Relaxed structures from a DFT study of N on O's site in amorphous Ga-Zn oxide (Ga:Zn = 1:1)

They can include metastable forms and reference structures, such as a clean host or a free molecule. Learned potentials proposed many of the starting structures, and made any amorphous part.

A periodic cell (Ga36NO89Zn36, charge +1), relaxed in r2SCAN:
162
Lattice="12.613 0 0 0 12.613 0 0 0 12.613" pbc="T T T"
O 10.224 0.773 0.073
O 2.535 10.427 0.14
Zn 6.099 7.012 0.339
O 12.588 7.443 0.545
O 8.492 10.98 0.523
O 6.26 1.22 0.835
Zn 3.248 1.84 0.976
Zn 6.35 3.145 1.03
O 7.019 8.657 0.999
O 1.324 2.771 1.171
Zn 8.988 5.216 1.172
O 3.713 0.032 1.346
Zn 9.278 1.95 1.346
O 8.228 3.511 1.341
O 11.099 5.037 1.292
Zn 8.967 8.642 1.344
Zn 0.109 1.267 1.446
Ga 3.465 9.25 1.426
Ga 4.306 5.511 1.797
Ga 11.913 10.957 1.771
O 0.722 12.147 1.875
Ga 5.492 -0.001 2.018
O 2.539 5.615 2.183
O 11.188 2.096 2.286
N 4.911 3.776 2.28
O 5.762 6.544 2.261
Ga 0.455 7.866 2.252
Ga 8.671 11.504 2.308
Ga 2.001 3.935 2.434
O 8.79 6.743 2.397
O 2.238 8.324 2.467
O 3.678 2.942 2.563
Ga 11.489 3.851 2.639
Zn 2.424 11.832 2.56
O 6.762 11.475 2.698
O 10.557 11.732 2.665
O 8.642 0.761 2.793
Zn 6.571 9.536 2.822
O 12.245 9.456 2.813
O 4.601 9.655 2.837
O 8.771 9.68 2.991
Ga 7.177 6.78 3.416
Zn 10.419 6.426 3.532
O 12.358 6.686 3.513
Zn 10.489 0.787 3.617
O 0.523 3.966 3.556
O 5.258 0.859 3.711
Zn 5.89 3.832 3.93
Zn 7.198 0.91 4.037
O 10.319 4.42 3.958
O 2.836 11.181 4.242
Zn 2.438 7.724 4.325
O 6.979 8.337 4.418
O 7.009 5.365 4.59
Ga 12.252 9.988 4.624
Ga 4.224 10.09 4.616
Zn 8.576 4.092 4.719
Ga 0.572 5.484 4.684
Ga 8.92 9.023 4.735
O 7.311 2.693 4.873
Ga 4.172 1.628 4.972
O 9.559 7.275 5.027
O 0.008 11.748 5.043
O 2.254 5.982 5.102
O 0.839 8.777 5.328
O 10.557 9.893 5.254
O 2.467 1.278 5.355
O 10.369 1.643 5.384
O 4.602 3.413 5.353
Zn 1.834 12.11 5.601
O 3.54 8.672 5.701
O 5.567 10.558 5.749
O 7.697 12.572 5.712
Zn 10.959 3.469 5.755
Zn 3.345 4.737 6.084
O 12.258 4.827 6.131
Zn 11.799 0.274 6.314
Zn 6.44 5.721 6.43
Zn 6.596 8.9 6.433
O 8.334 9.73 6.421
Ga 9.03 0.917 6.487
Zn 6.24 2.7 6.539
O 5.162 1.065 6.638
O 9.356 4.576 6.557
Ga 9.325 6.454 6.637
Ga 6.16 12.059 6.579
Ga 1.945 9.249 6.676
Ga 9.935 10.453 6.902
O 0.147 1.594 7.186
Zn 2.06 1.827 7.205
O 7.662 7.012 7.184
O 2.015 10.968 7.237
O 4.606 5.837 7.266
O 10.147 12.239 7.283
O 2.432 3.698 7.399
O 6.666 4.169 7.636
Zn 4.082 7.683 7.569
O 10.815 6.784 7.751
Ga 11.972 5.335 7.859
O 8.488 1.816 7.968
Zn 8.542 3.762 8.193
O 2.26 8.211 8.161
O 5.657 8.641 8.173
O 11.001 9.829 8.245
O 5.911 11.989 8.434
O 2.958 0.592 8.556
Ga 4.763 0.886 8.693
O 11.184 3.918 8.737
Ga 5.154 4.727 8.745
O 0.855 5.777 8.842
Zn 12.255 2.195 8.875
Ga 2.024 4.283 9.038
Zn 7.095 7.481 9.041
Ga 10.747 8.174 8.973
Ga 2.308 11.53 8.988
O 4.858 2.8 9.06
Zn 5.542 10.268 9.296
Zn 9.126 0.659 9.372
Ga 1.201 7.489 9.495
Zn 11.562 11.29 9.546
O 9.038 7.886 9.68
O 11.069 0.86 9.774
O 6.283 5.811 9.807
O 1.163 2.93 9.912
O 3.512 4.93 9.948
O 0.813 11.347 10.037
O 8.78 4.127 10.13
O 12.223 8.21 10.097
O 3.663 10.685 10.08
O 9.805 11.132 10.405
Ga 10.604 4.214 10.476
O 6.818 9.478 10.642
O 4.864 0.804 10.781
Zn 8.775 9.54 10.787
Ga 4.596 2.727 10.886
O 2.369 7.466 10.911
O 8 0.455 10.959
Ga 7.232 4.738 10.986
O 10.971 5.856 11.205
Zn 3.187 9.152 11.222
Zn 9.32 6.872 11.393
Ga 11.463 1.367 11.491
Ga 2.951 5.808 11.543
O 11.611 3.19 11.633
O 6.133 3.427 11.648
Ga 6.408 0.439 11.785
Ga 1.231 3.003 11.785
Zn 3.841 11.762 11.928
Ga 9.268 12.029 11.919
O 3.162 2.824 11.967
O 1.269 4.978 11.987
Zn 11.753 8.792 11.979
Zn 0.932 11.569 12.014
O 0.571 1.002 12.052
O 7.796 5.984 12.256
O 9.81 8.524 12.261
Ga 6.257 9.751 12.373
O 5.679 11.461 12.492
Ga 12.242 5.718 12.574
O 4.429 5.91 12.593
O 4.587 8.765 12.605
O 11.956 10.6 12.593

A periodic cell (Ga36NO89Zn36, charge +1), relaxed in HSE06:
162
Lattice="12.613 0 0 0 12.613 0 0 0 12.613" pbc="T T T"
O 11.966 10.584 0.013
O 10.225 0.778 0.07
O 2.529 10.432 0.161
Zn 6.121 6.989 0.342
O 8.507 10.983 0.536
O 12.586 7.434 0.55
O 6.247 1.217 0.831
Zn 3.257 1.842 0.969
Zn 6.357 3.144 1.024
O 7.002 8.658 0.99
O 1.338 2.77 1.161
Zn 8.99 5.212 1.172
O 11.105 5.031 1.286
Zn 8.946 8.651 1.338
O 3.724 0.035 1.35
Zn 0.113 1.276 1.445
Zn 9.279 1.946 1.355
O 8.23 3.508 1.35
Ga 3.46 9.241 1.436
Ga 4.312 5.509 1.782
Ga 11.919 10.961 1.794
O 0.709 12.162 1.909
Ga 5.492 0.016 2.034
O 2.551 5.611 2.166
O 11.192 2.103 2.29
N 4.9 3.774 2.269
O 5.768 6.533 2.255
Ga 0.453 7.867 2.251
Ga 8.67 11.504 2.313
Ga 2.006 3.94 2.416
O 8.783 6.739 2.397
O 3.69 2.964 2.535
O 2.232 8.318 2.47
Ga 11.49 3.855 2.635
Zn 2.422 11.84 2.554
O 6.756 11.482 2.694
O 10.553 11.729 2.675
O 8.641 0.755 2.799
Zn 6.565 9.545 2.816
O 12.257 9.457 2.823
O 4.593 9.645 2.843
O 8.765 9.684 2.992
Ga 7.173 6.784 3.413
O 0.528 3.973 3.535
Zn 10.416 6.425 3.535
O 12.358 6.686 3.511
Zn 10.488 0.793 3.613
O 5.261 0.874 3.719
Zn 5.872 3.838 3.929
O 10.314 4.417 3.948
Zn 7.205 0.917 4.051
O 2.85 11.189 4.235
Zn 2.432 7.726 4.339
O 6.977 8.338 4.406
O 6.993 5.375 4.585
Ga 12.258 9.975 4.634
Ga 4.223 10.092 4.617
Zn 8.559 4.114 4.712
Ga 0.572 5.48 4.673
Ga 8.918 9.02 4.725
O 7.303 2.708 4.86
Ga 4.176 1.621 4.99
O 9.549 7.273 5.022
O 2.254 5.968 5.083
O 0.015 11.726 5.056
O 4.591 3.408 5.348
O 0.846 8.774 5.346
O 10.565 9.864 5.253
O 2.478 1.265 5.37
O 10.375 1.642 5.392
Zn 1.84 12.096 5.599
Zn 10.938 3.487 5.738
O 3.54 8.681 5.703
O 5.563 10.573 5.745
O 7.692 12.593 5.734
Zn 3.339 4.735 6.093
O 12.258 4.829 6.119
Zn 11.806 0.273 6.309
Zn 6.442 5.722 6.436
Zn 6.599 8.922 6.426
O 8.339 9.737 6.401
Ga 9.049 0.903 6.501
Zn 6.238 2.706 6.523
O 9.351 4.59 6.547
O 5.164 1.069 6.648
Ga 9.327 6.464 6.633
Ga 6.155 12.066 6.584
Ga 1.953 9.249 6.686
Ga 9.941 10.443 6.885
O 0.173 1.539 7.228
Zn 2.07 1.826 7.215
O 7.667 7.012 7.18
O 2.029 10.962 7.248
O 4.606 5.834 7.271
O 10.162 12.221 7.26
O 2.425 3.701 7.409
O 6.659 4.166 7.633
Zn 4.08 7.679 7.574
O 10.815 6.785 7.745
Ga 11.975 5.34 7.844
O 8.504 1.826 7.96
Zn 8.534 3.773 8.181
O 2.255 8.202 8.16
O 5.657 8.644 8.162
O 10.985 9.822 8.24
O 5.906 11.989 8.432
O 2.97 0.588 8.57
Ga 4.767 0.885 8.705
O 11.193 3.928 8.729
Ga 5.151 4.725 8.745
O 0.85 5.779 8.833
Zn 12.251 2.198 8.879
Ga 2.02 4.288 9.042
Zn 7.092 7.481 9.031
Ga 10.748 8.171 8.968
Ga 2.303 11.536 8.993
O 4.86 2.804 9.065
Zn 5.532 10.266 9.295
Zn 9.1 0.749 9.419
Ga 1.194 7.484 9.491
Zn 11.544 11.3 9.524
O 9.043 7.884 9.674
O 11.043 0.879 9.788
O 6.291 5.8 9.799
O 1.158 2.942 9.916
O 3.506 4.943 9.941
O 0.801 11.359 10.027
O 8.788 4.122 10.123
O 12.22 8.207 10.089
O 3.65 10.682 10.09
O 9.828 11.105 10.442
Ga 10.613 4.219 10.464
O 6.81 9.468 10.64
O 4.892 0.809 10.774
Zn 8.77 9.532 10.789
Ga 4.614 2.718 10.887
O 2.357 7.464 10.907
O 8.008 0.442 10.983
Ga 7.242 4.733 10.974
O 10.977 5.849 11.205
Zn 3.162 9.153 11.237
Zn 9.331 6.871 11.38
Ga 11.461 1.379 11.497
Ga 2.952 5.813 11.537
O 11.608 3.196 11.623
O 6.14 3.434 11.642
Ga 6.412 0.425 11.794
Ga 1.243 3.002 11.781
O 3.168 2.805 11.948
Zn 3.848 11.74 11.946
Ga 9.289 12.018 11.931
O 1.275 4.976 11.991
Zn 11.742 8.785 11.988
Zn 0.905 11.562 12.002
O 0.562 1.004 12.053
O 7.81 5.972 12.243
O 9.803 8.514 12.264
Ga 6.23 9.732 12.36
O 5.687 11.449 12.477
Ga 12.245 5.713 12.572
O 4.428 5.916 12.584
O 4.566 8.77 12.608

A periodic cell (Ga36NO89Zn36, net moment 1 μB), relaxed in r2SCAN:
162
Lattice="12.613 0 0 0 12.613 0 0 0 12.613" pbc="T T T"
O 4.526 8.72 0.025
O 12.012 10.617 0.024
O 10.361 0.657 0.127
O 2.577 10.495 0.217
Zn 6.071 6.957 0.392
O 12.584 7.449 0.535
O 8.626 10.929 0.615
O 6.593 1.098 0.78
Zn 6.715 3.024 0.879
O 6.984 8.627 1.028
O 0.833 3.155 1.097
Zn 9.04 5.25 1.136
O 3.904 0.175 1.197
Zn 3.919 2.175 1.265
O 8.482 3.465 1.305
O 11.089 5.108 1.292
Zn 8.945 8.693 1.333
Zn 9.415 1.823 1.405
Zn 0.203 1.351 1.457
Ga 3.435 9.264 1.475
Ga 4.329 5.301 1.761
Ga 11.998 11.018 1.804
O 0.784 12.229 1.886
Ga 5.639 12.561 1.92
N 5.189 3.601 1.987
Ga 0.432 7.882 2.247
O 5.695 6.464 2.277
O 11.219 2.051 2.372
O 2.662 5.315 2.404
O 8.741 6.733 2.393
Ga 8.754 11.483 2.39
Ga 1.834 3.739 2.534
O 2.252 8.213 2.45
Zn 2.572 12.132 2.462
Ga 11.468 3.843 2.572
Zn 6.568 9.533 2.848
O 12.311 9.498 2.824
O 4.598 9.692 2.848
O 6.824 11.463 2.762
O 10.635 11.7 2.767
O 8.709 0.724 2.898
O 2.804 2.205 2.869
O 8.783 9.649 3.029
Ga 7.129 6.762 3.399
Zn 10.383 6.406 3.506
O 12.32 6.727 3.518
O 5.246 0.932 3.559
Zn 10.58 0.754 3.724
O 0.388 3.98 3.661
Zn 5.919 3.769 3.758
O 10.252 4.408 3.902
Zn 7.163 0.859 4.053
O 2.826 11.302 4.135
Zn 2.422 7.755 4.35
Ga 3.828 1.81 4.414
O 6.952 8.315 4.422
O 6.943 5.333 4.549
Ga 12.23 10.032 4.631
Ga 4.185 10.204 4.604
Zn 8.521 4.09 4.685
Ga 0.519 5.53 4.699
O 7.26 2.682 4.817
Ga 8.915 8.98 4.761
O 9.556 7.243 5.035
O 4.487 3.448 5.095
O 12.577 11.786 5.099
O 2.17 6.055 5.197
O 0.831 8.842 5.346
O 10.538 9.89 5.263
O 10.423 1.646 5.479
O 2.595 1.221 5.551
Zn 1.809 12.132 5.575
Zn 10.894 3.53 5.685
O 3.523 8.756 5.678
O 5.549 10.635 5.739
O 7.687 12.58 5.74
Zn 3.29 4.734 6.045
O 12.197 4.855 6.137
Zn 6.015 2.724 6.362
Zn 6.387 5.72 6.389
Zn 6.535 8.957 6.401
O 8.325 9.683 6.445
Zn 11.81 0.281 6.457
Ga 9.013 0.935 6.51
O 9.29 4.56 6.533
Ga 9.294 6.431 6.646
Ga 1.942 9.307 6.69
Ga 6.145 12.104 6.652
O 5.233 1.098 6.881
Ga 9.915 10.451 6.909
O 4.554 5.84 7.22
O 7.626 6.974 7.168
O 2.073 11.018 7.26
O 10.097 12.232 7.335
O 0.358 1.326 7.428
Zn 2.245 1.784 7.351
O 2.462 3.702 7.437
O 6.535 4.126 7.545
Zn 4.04 7.676 7.546
O 10.772 6.759 7.775
Ga 11.952 5.329 7.873
O 8.549 1.821 8.018
Zn 8.391 3.743 8.124
O 5.623 8.633 8.136
O 2.243 8.24 8.155
O 11.03 9.81 8.207
O 5.984 11.914 8.514
O 11.239 3.864 8.724
Ga 5.085 4.722 8.725
O 3.054 0.606 8.752
Ga 4.875 0.895 8.76
O 0.838 5.811 8.828
Zn 12.336 2.177 8.948
Zn 7.07 7.484 9.006
Ga 10.727 8.176 8.97
Ga 2.356 11.551 9.026
Ga 2.006 4.324 9.061
O 4.822 2.851 9.174
Zn 9.246 0.633 9.348
Zn 5.526 10.22 9.307
Ga 1.18 7.524 9.49
Zn 11.649 11.217 9.561
O 9.018 7.861 9.664
O 11.158 0.752 9.813
O 6.236 5.822 9.756
O 3.482 5.043 9.917
O 1.211 2.976 10.007
O 8.731 4.219 10.019
O 12.198 8.228 10.101
O 3.707 10.71 10.146
O 0.886 11.277 10.091
Ga 10.545 4.198 10.417
O 9.964 10.92 10.5
O 6.792 9.365 10.648
O 5.021 0.817 10.825
Zn 8.738 9.479 10.8
O 8.178 0.278 10.93
Ga 7.211 4.792 10.925
O 2.344 7.548 10.91
Ga 4.624 2.703 10.984
O 10.973 5.831 11.165
Zn 3.128 9.229 11.275
Zn 9.332 6.841 11.375
Ga 11.519 1.361 11.513
Ga 2.944 5.894 11.515
O 11.421 3.163 11.611
O 6.196 3.444 11.646
Ga 6.579 0.307 11.729
Ga 1.344 3.036 11.875
O 1.292 5.056 11.914
Zn 11.733 8.823 11.993
Zn 3.909 11.85 11.959
Ga 9.453 11.89 11.963
O 0.65 1.056 12.062
Zn 0.979 11.623 12.055
O 3.239 2.813 12.159
O 7.779 5.976 12.248
O 9.805 8.473 12.276
Ga 6.175 9.638 12.359
Ga 12.248 5.708 12.546
O 5.766 11.395 12.492
O 4.394 5.879 12.605

A periodic cell (Ga36NO89Zn36, net moment 1 μB), relaxed in HSE06:
162
Lattice="12.613 0 0 0 12.613 0 0 0 12.613" pbc="T T T"
O 4.51 8.729 0.025
O 12.012 10.6 0.043
O 10.361 0.662 0.119
O 2.568 10.497 0.237
Zn 6.107 6.922 0.397
O 12.582 7.438 0.546
O 8.622 10.933 0.613
O 6.534 1.096 0.777
Zn 6.712 3.012 0.875
O 6.971 8.62 1.015
O 0.855 3.142 1.088
Zn 9.045 5.235 1.144
O 3.904 0.15 1.219
Zn 3.897 2.15 1.238
O 8.472 3.46 1.321
O 11.098 5.094 1.294
Zn 8.928 8.689 1.328
Zn 9.421 1.829 1.401
Zn 0.201 1.352 1.452
Ga 3.436 9.25 1.48
Ga 4.309 5.326 1.76
Ga 11.992 11.016 1.816
O 0.764 12.233 1.908
N 5.181 3.632 1.997
Ga 5.628 12.579 1.957
O 5.712 6.44 2.277
Ga 0.432 7.882 2.251
O 11.22 2.058 2.371
O 2.641 5.341 2.375
O 8.74 6.727 2.395
Ga 8.743 11.48 2.385
Zn 2.553 12.072 2.443
Ga 1.834 3.76 2.519
O 2.245 8.219 2.455
Ga 11.466 3.843 2.582
O 6.813 11.458 2.749
Zn 6.564 9.531 2.837
O 12.32 9.499 2.83
O 10.621 11.698 2.763
O 8.695 0.718 2.883
O 2.843 2.266 2.863
O 4.593 9.668 2.856
O 8.78 9.65 3.025
Ga 7.136 6.764 3.404
Zn 10.383 6.402 3.517
O 12.321 6.729 3.521
O 5.254 0.951 3.571
O 0.392 3.987 3.647
Zn 10.561 0.761 3.708
Zn 5.917 3.799 3.78
O 10.254 4.406 3.907
Zn 7.177 0.884 4.068
O 2.84 11.285 4.131
Ga 3.828 1.83 4.409
Zn 2.419 7.756 4.36
O 6.954 8.317 4.412
O 6.949 5.351 4.563
Ga 12.243 10.018 4.638
Ga 4.192 10.192 4.607
Zn 8.519 4.106 4.703
Ga 0.521 5.529 4.693
O 7.257 2.701 4.818
Ga 8.918 8.979 4.75
O 9.546 7.242 5.036
O 4.486 3.453 5.107
O 12.595 11.763 5.106
O 2.175 6.04 5.175
O 10.553 9.861 5.259
O 0.841 8.836 5.358
O 2.603 1.215 5.535
O 10.416 1.643 5.471
Zn 1.83 12.119 5.567
Zn 10.898 3.531 5.687
O 3.527 8.756 5.684
O 5.545 10.648 5.739
O 7.679 12.6 5.759
Zn 3.29 4.739 6.062
O 12.204 4.859 6.132
Zn 11.823 0.288 6.433
Zn 6.008 2.728 6.362
Zn 6.4 5.723 6.411
Zn 6.545 8.983 6.399
O 8.336 9.693 6.422
Ga 9.032 0.916 6.521
O 9.3 4.568 6.537
Ga 9.303 6.437 6.649
Ga 1.951 9.303 6.696
Ga 6.137 12.114 6.657
O 5.235 1.102 6.896
Ga 9.93 10.44 6.891
O 4.562 5.838 7.234
O 7.643 6.976 7.179
Zn 2.236 1.788 7.33
O 2.078 11.008 7.265
O 10.124 12.214 7.303
O 0.347 1.349 7.413
O 2.454 3.706 7.446
O 6.54 4.122 7.552
Zn 4.045 7.674 7.554
O 10.783 6.763 7.768
Ga 11.963 5.335 7.864
O 8.572 1.816 8.015
Zn 8.396 3.738 8.121
O 5.628 8.636 8.127
O 2.241 8.229 8.153
O 11.015 9.807 8.211
O 5.969 11.913 8.513
O 3.047 0.603 8.743
O 11.25 3.881 8.724
Ga 5.091 4.721 8.731
Ga 4.861 0.893 8.762
O 0.842 5.809 8.826
Zn 12.335 2.183 8.944
Zn 7.07 7.488 9.009
Ga 10.735 8.173 8.966
Ga 2.348 11.554 9.026
Ga 2.01 4.323 9.068
O 4.817 2.857 9.173
Zn 5.519 10.219 9.308
Zn 9.227 0.678 9.39
Ga 1.181 7.516 9.488
Zn 11.625 11.234 9.545
O 9.033 7.863 9.663
O 11.146 0.77 9.816
O 6.248 5.813 9.758
O 3.481 5.046 9.921
O 1.207 2.982 10.013
O 8.744 4.209 10.019
O 12.202 8.222 10.095
O 3.688 10.704 10.146
O 0.87 11.288 10.077
Ga 10.557 4.204 10.413
O 9.948 10.939 10.506
O 6.791 9.348 10.642
O 5.023 0.823 10.814
Zn 8.742 9.479 10.798
Ga 7.226 4.78 10.918
O 2.34 7.545 10.906
O 8.167 0.3 10.959
Ga 4.639 2.703 10.977
O 10.978 5.825 11.177
Zn 3.113 9.229 11.286
Zn 9.343 6.845 11.366
Ga 11.52 1.367 11.512
Ga 2.945 5.897 11.514
O 11.42 3.163 11.602
O 6.201 3.449 11.64
Ga 6.559 0.301 11.734
Ga 1.353 3.036 11.871
O 1.297 5.056 11.921
Zn 11.73 8.809 12.001
Zn 0.949 11.613 12.041
Zn 3.91 11.826 11.975
Ga 9.444 11.9 11.97
O 0.642 1.048 12.062
O 3.247 2.807 12.142
O 7.799 5.96 12.239
O 9.8 8.473 12.275
Ga 6.161 9.621 12.344
O 5.766 11.377 12.451
Ga 12.253 5.701 12.552
O 4.391 5.892 12.607

A periodic cell (Ga36NO89Zn36, charge -1), relaxed in r2SCAN:
162
Lattice="12.613 0 0 0 12.613 0 0 0 12.613" pbc="T T T"
O 4.532 8.741 0.039
O 12.011 10.609 0.028
O 10.402 0.62 0.128
O 2.582 10.493 0.194
Zn 6.031 6.981 0.408
O 12.596 7.457 0.532
O 8.65 10.917 0.618
O 6.639 1.124 0.808
Zn 6.722 3.127 0.909
O 8.578 3.446 1.04
O 6.986 8.642 1.034
O 0.821 3.147 1.097
Zn 9.034 5.246 1.124
O 3.925 0.192 1.204
Zn 3.974 2.205 1.327
O 11.11 5.132 1.304
Zn 8.941 8.689 1.33
Zn 0.181 1.339 1.437
Zn 9.406 1.802 1.369
Ga 3.428 9.301 1.485
Ga 4.384 5.223 1.755
Ga 12.004 11.02 1.808
O 0.795 12.222 1.851
Ga 5.656 12.589 1.929
N 5.206 3.564 1.972
Ga 0.436 7.886 2.248
O 5.636 6.531 2.298
O 11.213 2.045 2.364
O 2.695 5.225 2.411
O 8.722 6.709 2.392
O 2.255 8.216 2.447
Ga 8.761 11.48 2.392
Ga 1.855 3.658 2.545
Ga 11.481 3.834 2.549
Zn 2.558 12.361 2.552
O 12.309 9.498 2.829
O 6.84 11.461 2.753
O 10.642 11.701 2.776
O 8.713 0.731 2.898
O 2.685 2.025 2.907
Zn 6.56 9.534 2.85
O 4.593 9.717 2.857
O 8.796 9.641 3.028
Ga 7.093 6.75 3.388
Zn 10.38 6.387 3.487
O 12.321 6.725 3.511
O 5.229 0.85 3.626
Zn 10.573 0.765 3.72
Zn 5.893 3.712 3.731
O 0.391 3.963 3.657
O 10.234 4.387 3.874
Zn 7.161 0.849 4.06
O 2.79 11.323 4.135
Zn 2.445 7.754 4.34
Ga 3.816 1.791 4.427
O 6.961 8.312 4.422
O 6.924 5.321 4.543
Ga 12.23 10.034 4.636
Ga 4.166 10.246 4.599
Zn 8.499 4.094 4.683
Ga 0.533 5.521 4.676
O 7.259 2.667 4.833
Ga 8.916 8.966 4.756
O 9.574 7.236 5.027
O 4.461 3.422 5.119
O 12.572 11.786 5.111
O 2.172 6.062 5.197
O 0.828 8.841 5.348
O 10.535 9.889 5.262
O 10.427 1.646 5.483
O 2.636 1.189 5.619
Zn 1.801 12.129 5.61
Zn 10.889 3.538 5.656
O 3.524 8.773 5.67
O 5.54 10.646 5.737
O 7.694 12.568 5.749
Zn 3.28 4.722 6.045
O 12.189 4.866 6.115
Zn 5.992 2.731 6.359
Zn 6.378 5.708 6.381
Zn 6.524 8.964 6.384
O 8.325 9.666 6.445
Zn 11.803 0.284 6.467
Ga 9.008 0.944 6.511
O 9.29 4.557 6.521
Ga 9.296 6.428 6.636
Ga 1.946 9.3 6.687
Ga 6.147 12.106 6.662
O 5.257 1.099 6.92
Ga 9.909 10.452 6.904
O 4.549 5.831 7.218
O 7.626 6.959 7.159
O 2.064 11.003 7.281
O 10.087 12.232 7.335
O 0.367 1.3 7.449
Zn 2.254 1.787 7.391
O 2.405 3.714 7.431
O 6.529 4.121 7.552
Zn 4.044 7.667 7.55
O 10.771 6.757 7.768
Ga 11.956 5.328 7.856
O 8.562 1.832 8.023
Zn 8.387 3.755 8.122
O 5.628 8.628 8.127
O 2.247 8.229 8.151
O 11.031 9.81 8.197
O 5.995 11.898 8.521
O 11.247 3.867 8.718
Ga 5.079 4.719 8.735
O 3.061 0.592 8.776
Ga 4.882 0.889 8.785
O 0.826 5.819 8.829
Zn 12.338 2.183 8.949
Zn 7.073 7.47 8.995
Ga 10.726 8.176 8.963
Ga 2.361 11.538 9.045
Ga 2 4.334 9.068
O 4.765 2.858 9.174
Zn 5.531 10.21 9.314
Zn 9.247 0.638 9.351
Ga 1.181 7.525 9.492
Zn 11.66 11.207 9.563
O 9.02 7.857 9.656
O 11.161 0.741 9.804
O 6.232 5.826 9.75
O 3.47 5.077 9.905
O 1.212 2.98 10.011
O 8.743 4.277 9.994
O 12.197 8.234 10.094
O 3.719 10.701 10.146
O 0.89 11.264 10.108
Ga 10.547 4.205 10.415
O 9.976 10.892 10.5
O 6.793 9.359 10.654
O 5.047 0.821 10.824
Zn 8.735 9.466 10.804
O 8.199 0.266 10.935
Ga 7.212 4.794 10.927
O 2.337 7.555 10.916
Ga 4.633 2.705 10.999
O 10.981 5.835 11.17
Zn 3.134 9.23 11.282
Zn 9.325 6.828 11.37
Ga 11.527 1.355 11.5
Ga 2.943 5.901 11.525
O 11.413 3.154 11.595
O 6.242 3.398 11.575
Ga 6.605 0.354 11.758
Ga 1.367 3.024 11.882
O 1.294 5.054 11.911
O 0.659 1.056 12.046
Zn 11.731 8.822 11.991
Zn 3.925 11.863 11.988
Ga 9.476 11.871 11.96
Zn 0.992 11.621 12.084
O 3.243 2.799 12.169
O 7.755 6.005 12.238
O 9.806 8.459 12.275
Ga 6.181 9.657 12.365
Ga 12.259 5.713 12.549
O 5.789 11.416 12.486
O 4.389 5.886 12.606
